Relaxed surfaces of SbSeBr (Pnma)

Miller indices refer to the conventional cell with roughly a = 8.4 Å, b = 4.0 Å, c = 10.1 Å. A slab's termination, or an adsorbate's site, needn't be the most stable one. Unless it was free, the lattice is the bulk crystal's, which may come from another functional.

A (101) slab (8 Br, 8 Sb and 8 Se atoms), relaxed in r2SCAN+rVV10:
24
Lattice="4.013 0 0 0 13.2719 0 0 0 25.185" pbc="T T F"
Br 3.01 3.66 7.143
Br 1.003 10.474 7.416
Sb 3.01 8.348 7.795
Se 1.003 0.693 7.856
Se 1.003 6.592 8.571
Sb 1.003 2.997 9.125
Sb 3.01 12.885 9.443
Se 3.01 9.207 10.239
Se 3.01 1.87 10.731
Sb 1.003 7.443 11.071
Br 3.01 5.307 11.308
Br 1.003 12.157 11.548
Br 3.01 9.022 13.637
Br 1.003 2.6 13.877
Sb 3.01 0.465 14.114
Se 1.003 6.037 14.454
Se 1.003 11.973 14.946
Sb 1.003 8.294 15.742
Sb 3.01 4.911 16.06
Se 3.01 1.315 16.615
Se 3.01 7.215 17.329
Sb 1.003 12.832 17.39
Br 3.01 10.705 17.769
Br 1.003 4.248 18.042

A (100) slab (8 Br, 8 Sb and 8 Se atoms), relaxed in r2SCAN+rVV10:
24
Lattice="4.013 0 0 0 10.2445 0 0 0 29.8827" pbc="T T F"
Se 1.003 9.781 7.119
Sb 3.01 1.379 7.712
Br 3.01 7.025 8.441
Br 1.003 3.278 8.768
Sb 1.003 8.769 9.555
Se 3.01 0.438 10.105
Se 1.003 5.593 11.359
Sb 3.01 3.735 11.847
Br 3.01 8.374 12.636
Br 1.003 1.898 13.022
Sb 1.003 6.525 13.813
Se 3.01 4.669 14.304
Se 1.003 9.792 15.579
Sb 3.01 1.403 16.07
Br 3.01 7.02 16.861
Br 1.003 3.252 17.247
Sb 1.003 8.857 18.035
Se 3.01 0.471 18.524
Se 1.003 5.56 19.778
Sb 3.01 3.647 20.327
Br 3.01 8.401 21.114
Br 1.003 1.903 21.442
Sb 1.003 6.502 22.171
Se 3.01 4.659 22.764

A (301) slab (20 Br, 20 Sb and 20 Se atoms), relaxed in r2SCAN+rVV10:
60
Lattice="4.013 0 0 0 31.8708 0 0 0 28.217" pbc="T T F"
Se 1.003 3.852 7.123
Se 1.003 18.841 7.359
Sb 3.01 20.778 7.439
Br 3.01 6.855 7.686
Br 1.003 22.877 7.958
Sb 3.01 2.216 8.173
Sb 1.003 5.445 9.215
Br 3.01 16.541 9.381
Br 1.003 0.677 9.677
Se 1.003 25.882 9.801
Sb 1.003 18.532 9.974
Se 3.01 20.519 9.998
Se 3.01 3.752 10.242
Se 1.003 9.002 10.163
Sb 3.01 10.921 10.188
Br 3.01 28.886 10.348
Br 1.003 13.022 10.723
Sb 3.01 24.255 10.809
Sb 1.003 27.49 11.893
Br 3.01 6.677 12.109
Br 1.003 22.73 12.454
Se 1.003 15.986 12.567
Sb 3.01 1.081 12.794
Sb 1.003 8.723 12.798
Se 3.01 10.674 12.769
Se 1.003 31.029 12.813
Se 3.01 25.798 12.901
Br 3.01 19 13.061
Br 1.003 3.165 13.426
Sb 3.01 14.33 13.538
Sb 1.003 17.541 14.679
Br 3.01 28.706 14.791
Br 1.003 12.871 15.156
Se 1.003 6.072 15.316
Se 3.01 0.842 15.404
Se 1.003 21.197 15.448
Sb 3.01 23.147 15.419
Sb 1.003 30.79 15.423
Se 3.01 15.885 15.65
Br 3.01 9.141 15.763
Br 1.003 25.194 16.108
Sb 3.01 4.38 16.324
Sb 1.003 7.615 17.408
Br 3.01 18.849 17.494
Br 1.003 2.985 17.869
Sb 1.003 20.949 18.029
Se 1.003 28.119 17.975
Se 3.01 22.868 18.054
Se 1.003 11.352 18.219
Sb 3.01 13.339 18.243
Se 3.01 5.988 18.416
Br 3.01 31.194 18.54
Br 1.003 15.33 18.836
Sb 3.01 26.425 19.002
Sb 1.003 29.655 20.044
Br 3.01 8.994 20.259
Br 1.003 25.016 20.531
Sb 1.003 11.093 20.779
Se 3.01 13.03 20.858
Se 3.01 28.019 21.094

A (201) slab (16 Br, 16 Sb and 16 Se atoms), relaxed in r2SCAN+rVV10 with the first 22 atoms held:
48
Lattice="4.013 0 0 0 22.1584 0 0 0 30.9145" pbc="T T F"
Br 1.003 12.885 11.928
Se 3.01 15.945 12.072
Se 1.003 6.214 12.893
Br 3.01 9.274 13.036
Br 3.01 19.094 13.555
Se 3.01 0.993 13.667
Sb 1.003 21.246 13.923
Sb 3.01 4.68 14.052
Sb 1.003 8.006 14.813
Sb 3.01 13.598 14.942
Se 1.003 11.693 15.199
Br 1.003 15.75 15.311
Br 1.003 3.412 15.829
Se 3.01 6.472 15.973
Se 1.003 18.899 16.794
Br 3.01 21.959 16.937
Br 3.01 9.622 17.455
Se 3.01 13.678 17.568
Sb 1.003 11.773 17.824
Sb 3.01 17.365 17.953
Sb 1.003 20.691 18.714
Se 1.003 2.22 19.1
Sb 3.01 10.334 7.219
Se 1.003 8.398 7.377
Br 1.003 12.475 7.477
Se 1.003 15.687 8.964
Br 3.01 18.736 9.172
Br 3.01 6.359 9.666
Se 3.01 10.386 9.79
Sb 1.003 8.413 10.006
Sb 3.01 14.176 10.159
Sb 1.003 17.493 10.868
Sb 3.01 0.919 11.077
Se 1.003 21.166 11.291
Br 1.003 3.066 11.376
Sb 3.01 4.156 18.825
Br 1.003 6.284 19.197
Br 1.003 16.144 19.663
Se 3.01 19.171 19.88
Se 1.003 9.437 20.703
Br 3.01 12.562 20.882
Br 3.01 0.211 21.435
Se 3.01 4.256 21.451
Sb 1.003 2.34 21.688
Sb 3.01 7.892 21.942
Sb 1.003 11.228 22.558
Br 1.003 6.678 23.635
Se 3.01 9.735 23.811

A (102) slab (12 Br, 12 Sb and 12 Se atoms), relaxed in r2SCAN+rVV10 with the first 17 atoms held:
36
Lattice="4.013 0 0 0 19.7413 0 0 0 30.7683" pbc="T T F"
Sb 3.01 19.622 12.497
Sb 3.01 4.7 12.689
Se 3.01 7.281 13.173
Br 3.01 15.009 13.526
Se 1.003 18.24 13.833
Se 3.01 1.502 14.564
Br 1.003 4.732 14.871
Se 1.003 12.46 15.224
Sb 1.003 15.042 15.708
Sb 1.003 0.119 15.9
Br 1.003 9.044 15.897
Sb 3.01 7.093 16.875
Br 3.01 17.909 16.879
Sb 3.01 11.912 17.067
Se 3.01 14.494 17.551
Br 3.01 2.481 17.905
Se 1.003 5.711 18.212
Br 1.003 14.373 7.163
Sb 3.01 12.541 8.126
Br 3.01 7.763 9.198
Se 1.003 11.059 9.431
Se 3.01 14.075 10.22
Se 1.003 5.224 10.846
Sb 1.003 7.828 11.278
Br 1.003 1.758 11.482
Sb 1.003 12.617 11.518
Br 3.01 10.687 12.506
Se 3.01 8.716 18.96
Br 1.003 11.93 19.183
Se 1.003 19.637 19.604
Sb 1.003 2.449 20.097
Sb 1.003 7.3 20.253
Br 3.01 5.361 21.26
Sb 3.01 19.112 21.511
Se 3.01 1.932 21.968
Br 1.003 19.048 23.566

A (001) slab (8 Br, 8 Sb and 8 Se atoms), relaxed in r2SCAN+rVV10:
24
Lattice="4.013 0 0 0 8.4375 0 0 0 36.13" pbc="T T F"
Br 1.003 0.154 7.131
Sb 3.01 7.538 8.901
Se 3.01 1.506 9.886
Se 1.003 6.958 10.793
Sb 1.003 0.944 11.75
Br 3.01 4.012 12.269
Br 3.01 8.257 13.615
Sb 1.003 5.201 14.108
Se 1.003 2.743 15.034
Se 3.01 5.689 15.964
Sb 3.01 3.23 16.89
Br 1.003 0.174 17.388
Br 1.003 4.393 18.742
Sb 3.01 7.448 19.24
Se 3.01 1.47 20.166
Se 1.003 6.962 21.096
Sb 1.003 0.983 22.022
Br 3.01 4.038 22.515
Br 3.01 8.231 23.861
Sb 1.003 5.163 24.38
Se 1.003 2.739 25.337
Se 3.01 5.725 26.244
Sb 3.01 3.32 27.229
Br 1.003 4.372 28.999

A (103) slab (16 Br, 16 Sb and 16 Se atoms), relaxed in r2SCAN+rVV10:
48
Lattice="4.013 0 0 0 27.3072 0 0 0 29.9174" pbc="T T F"
Br 3.01 26.34 7.135
Br 1.003 13.466 7.461
Sb 3.01 11.747 8.617
Se 1.003 24.06 9.187
Sb 1.003 26.664 9.163
Se 1.003 10.416 10.074
Br 3.01 7.073 10.159
Se 3.01 13.499 10.534
Br 1.003 20.835 10.511
Sb 3.01 23.89 11.118
Se 3.01 26.494 11.135
Sb 3.01 19.105 11.839
Sb 1.003 12.192 11.987
Se 1.003 4.747 12.112
Sb 1.003 7.392 12.215
Br 3.01 10.375 13.165
Se 1.003 17.916 13.346
Br 1.003 24.263 13.286
Br 1.003 1.378 13.541
Se 3.01 21.022 13.58
Br 3.01 14.735 13.705
Sb 3.01 4.503 14.013
Se 3.01 7.088 14.165
Sb 3.01 26.94 14.776
Sb 1.003 19.853 15.141
Se 1.003 12.398 15.752
Sb 1.003 14.983 15.904
Br 1.003 4.751 16.212
Se 1.003 25.771 16.337
Br 3.01 18.107 16.377
Se 3.01 1.569 16.571
Br 3.01 22.53 16.632
Br 1.003 9.111 16.752
Sb 3.01 12.094 17.702
Se 3.01 14.739 17.805
Sb 3.01 7.294 17.931
Sb 1.003 0.381 18.078
Se 1.003 20.299 18.782
Sb 1.003 22.903 18.8
Se 1.003 5.987 19.383
Br 3.01 25.958 19.406
Se 3.01 9.07 19.843
Br 1.003 12.413 19.758
Se 3.01 22.733 20.73
Sb 3.01 20.129 20.754
Sb 1.003 7.738 21.3
Br 3.01 6.019 22.457
Br 1.003 20.453 22.782
